Relaxed point defects in Ca2CuSi3 (P6/mmm)

Each is one defect in a periodic cell, named by the atoms that it adds and removes. Nearby atoms may have rearranged, and its site needn't be the most stable one. Unless it was free, the lattice is the bulk crystal's, which may come from another functional.

One Ca vacancy (Ca23Cu12Si36), relaxed in r2SCAN:
71
Lattice="8.026 0 -8.6928 -4.013 6.9508 -8.6928 0 0 26.0785" pbc="T T T"
Si 4.014 4.602 -10.855
Si 1.979 5.777 -10.855
Ca 2.007 3.475 -8.693
Si 6.004 1.168 -6.486
Cu 4.023 2.312 -6.523
Cu -0.009 4.64 -6.523
Si 4.014 4.6 -6.526
Si -1.99 5.783 -6.486
Si 1.977 5.776 -6.526
Ca 2.007 3.477 -4.353
Ca 4.013 0 -4.346
Ca -2.007 3.475 -4.346
Si 2.022 1.168 -2.206
Si 5.992 1.174 -2.162
Si 0 2.335 -2.206
Cu 4.003 2.312 -2.17
Cu 0 4.623 -2.17
Si 4.012 4.6 -2.167
Si -1.98 5.776 -2.162
Si 1.978 5.775 -2.167
Ca 3.97 0 -0.001
Ca -1.985 3.438 -0.001
Ca 1.985 3.438 0.001
Si 2.023 1.167 2.206
Si 5.99 1.174 2.167
Si 0 2.335 2.206
Cu 4.004 2.311 2.17
Cu 0 4.623 2.17
Si 4.012 4.602 2.162
Si -1.978 5.775 2.167
Si 1.98 5.776 2.162
Ca 2.007 3.475 4.346
Ca 0 0 4.36
Ca 4.014 0 4.353
Ca -2.007 3.477 4.353
Si 2.033 1.175 6.531
Si 5.991 1.176 6.526
Si 0.001 2.348 6.531
Cu 4.013 2.328 6.523
Cu 0.009 4.64 6.523
Si 4.013 4.615 6.486
Si -1.977 5.776 6.526
Si 1.99 5.783 6.486
Ca 0 0 8.702
Ca 4.013 0 8.693
Ca -2.007 3.475 8.693
Ca 2.028 3.513 8.692
Si 2.035 1.176 10.86
Si 5.993 1.175 10.855
Cu 4.013 2.328 10.863
Si 0.001 2.35 10.86
Cu 0.01 4.639 10.863
Si 4.013 4.615 10.899
Si -1.979 5.777 10.855
Si 1.991 5.783 10.899
Ca 0 0 13.039
Ca 4.012 0 13.032
Ca -2.006 3.474 13.032
Ca 2.006 3.474 13.046
Si 2.036 1.174 15.219
Si 6.003 1.167 15.179
Cu 4.022 2.311 15.216
Si -0.001 2.35 15.219
Cu -0.01 4.639 15.216
Si -1.991 5.783 15.179
Ca 0 0 17.377
Ca 4.056 0 17.386
Ca -2.028 3.513 17.386
Si 2.034 1.174 19.547
Si -0.001 2.348 19.547
Ca 0 0 21.718

One Cu vacancy (Ca24Cu11Si36), relaxed in r2SCAN:
71
Lattice="8.026 0 -8.6928 -4.013 6.9508 -8.6928 0 0 26.0785" pbc="T T T"
Si 4.018 4.603 -10.852
Si 1.983 5.779 -10.866
Ca 2.006 3.474 -8.691
Si 5.999 1.153 -6.518
Cu 4.019 2.32 -6.52
Cu 0 4.634 -6.524
Si 3.998 4.619 -6.521
Si -1.972 5.763 -6.518
Si 1.964 5.777 -6.518
Ca 4.012 0 -4.348
Ca -2.005 3.477 -4.346
Ca 2.004 3.476 -4.346
Ca 0.001 6.949 -4.346
Si 2.03 1.178 -2.16
Si 5.996 1.178 -2.187
Cu 4.013 2.318 -2.173
Si -0.002 2.353 -2.16
Si 4.013 4.601 -2.173
Si -1.974 5.776 -2.16
Si 1.976 5.772 -2.16
Cu 0 4.634 -2.148
Ca 0 0.005 0.012
Ca 4.014 0 0.001
Ca -4.009 6.948 0.012
Ca 4.009 6.948 0.012
Ca -1.983 3.488 0.053
Ca 1.983 3.489 0.053
Ca 0 6.924 0.053
Si 2.027 1.153 2.171
Si 5.988 1.177 2.173
Si 0 2.328 2.173
Cu 4.007 2.32 2.173
Si 4.028 4.619 2.175
Si -1.997 5.787 2.173
Si 1.997 5.787 2.173
Ca 0 0.005 4.335
Ca -1.983 3.489 4.294
Ca 1.983 3.488 4.294
Ca -4.009 6.948 4.335
Ca 0 6.924 4.294
Ca 4.009 6.948 4.335
Si 2.035 1.175 6.52
Si 5.991 1.169 6.533
Cu 4.012 2.316 6.52
Si 0.002 2.353 6.507
Cu 0 4.634 6.494
Si 4.008 4.603 6.506
Si -1.976 5.772 6.507
Si 1.974 5.776 6.507
Ca -2.004 3.476 8.692
Ca 2.005 3.477 8.692
Ca -0.001 6.949 8.692
Si 2.012 1.179 10.868
Si 6.014 1.179 10.864
Cu 4.013 2.31 10.866
Si -0.008 2.362 10.864
Cu 0 4.634 10.87
Si 4.013 4.597 10.866
Si -1.964 5.777 10.864
Si 1.972 5.763 10.864
Ca -2.006 3.474 13.038
Ca 2.007 3.477 13.038
Si 2.036 1.169 15.199
Si 5.991 1.175 15.212
Si 0 2.344 15.212
Cu 4.014 2.316 15.212
Cu 0 4.634 15.212
Si -1.983 5.779 15.212
Ca -2.007 3.477 17.387
Si 2.038 1.177 19.559
Si 0.008 2.362 19.561

One Si vacancy (Ca24Cu12Si35), relaxed in r2SCAN:
71
Lattice="8.026 0 -8.6928 -4.013 6.9508 -8.6928 0 0 26.0785" pbc="T T T"
Ca 6.02 3.472 -13.033
Si 4.007 4.605 -10.872
Si 1.979 5.783 -10.874
Ca 5.983 3.463 -8.674
Ca 4.002 6.946 -8.702
Si 6.02 1.221 -6.527
Cu 3.986 2.296 -6.522
Cu -0.019 4.604 -6.516
Si 3.963 4.58 -6.511
Si -1.969 5.814 -6.515
Si 1.95 5.766 -6.513
Ca 4.031 0.015 -4.36
Ca 5.991 3.458 -4.372
Ca 1.986 3.465 -4.335
Ca 4.003 6.946 -4.34
Si 2.033 1.174 -2.175
Si 5.993 1.174 -2.171
Cu 4.013 2.318 -2.173
Si 4.013 4.6 -2.173
Si -1.99 5.781 -2.182
Si 1.981 5.775 -2.173
Si 0 2.355 -2.133
Cu -0.005 4.636 -2.135
Ca 0 0.045 0.045
Ca 3.995 0.015 0.014
Ca 2.035 3.458 0.025
Si 2.006 1.221 2.18
Si 6.004 1.162 2.172
Cu 4.04 2.296 2.176
Si 4.063 4.58 2.164
Cu 0 4.808 2.173
Si -2.037 5.75 2.177
Si 2.037 5.75 2.169
Ca 0 0.045 4.302
Ca 3.994 0.011 4.341
Ca 2.043 3.463 4.327
Si 2.027 1.172 6.526
Si 5.994 1.174 6.52
Cu 4.013 2.318 6.517
Si 0 2.355 6.48
Cu 0.005 4.636 6.481
Si 4.019 4.605 6.525
Si -1.981 5.775 6.519
Si 1.99 5.781 6.529
Ca 4.011 0.007 8.665
Ca -1.986 3.465 8.681
Ca 2.006 3.472 8.686
Ca -4.003 6.946 8.686
Si 2.061 1.157 10.864
Si 5.965 1.157 10.868
Si 0.013 2.318 10.863
Cu 4.013 2.331 10.866
Cu 0.019 4.604 10.862
Si 4.013 4.628 10.866
Si -1.95 5.766 10.859
Si 1.969 5.814 10.861
Ca -1.993 3.47 13.042
Ca 2.006 3.475 13.034
Ca -4.002 6.946 13.049
Ca 4.015 0.007 13.067
Si 2.032 1.174 15.212
Si 5.999 1.172 15.206
Cu 4.013 2.318 15.215
Si 0 2.351 15.212
Cu 0 4.637 15.212
Si -1.979 5.783 15.221
Ca 4.032 0.011 17.391
Ca -2.006 3.475 17.39
Ca 1.993 3.47 17.382
Si 2.022 1.162 19.56
Si -0.013 2.318 19.562
